Relaxed crystal structures

Sr2BiOsO6 (C2/m), relaxed in r2SCAN:
{"group": "C2/m", "cell": {"a": 10.039, "b": 5.844, "c": 5.959, "beta": 124.21}, "sites": [["Sr", "4i", 0.2446, 0, 0.7287], ["Bi", "2a", 0, 0, 0], ["Os", "2d", 0, 0.5, 0.5], ["O", "4i", 0.275, 0, 0.1768], ["O", "8j", 0.057, 0.2646, 0.3312]]}

Sr2FeOsO6 (I4/m), relaxed in r2SCAN:
{"group": "I4/m", "cell": {"a": 5.5, "c": 8.031}, "sites": [["Sr", "4d", 0, 0.5, 0.25], ["Fe", "2a", 0, 0, 0], ["Os", "2b", 0, 0, 0.5], ["O", "4e", 0, 0, 0.2558], ["O", "8h", 0.2898, 0.215, 0]]}

K2LiOsO6 (Imm2), relaxed in r2SCAN:
{"group": "Imm2", "cell": {"a": 5.639, "b": 8.126, "c": 5.727}, "sites": [["K", "4d", 0, 0.2509, 0.5], ["Li", "2b", 0, 0.5, 0.0146], ["Os", "2a", 0, 0, 0.9797], ["O", "4d", 0, 0.2233, -0.0058], ["O", "4c", 0.2054, 0, 0.2514], ["O", "4c", 0.245, 0, 0.7817]]}

Cs2KOsO6 (Fmm2), relaxed in r2SCAN:
{"group": "Fmm2", "cell": {"a": 8.888, "b": 9.106, "c": 9.236}, "sites": [["Cs", "8b", 0.25, 0.25, 0.25], ["K", "4a", 0, 0, 0.5057], ["Os", "4a", 0, 0, 0.9879], ["O", "4a", 0, 0, 0.2143], ["O", "4a", 0, 0, 0.7953], ["O", "8d", 0.2004, 0, 0.0267], ["O", "8c", 0, 0.1992, 0.0005]]}
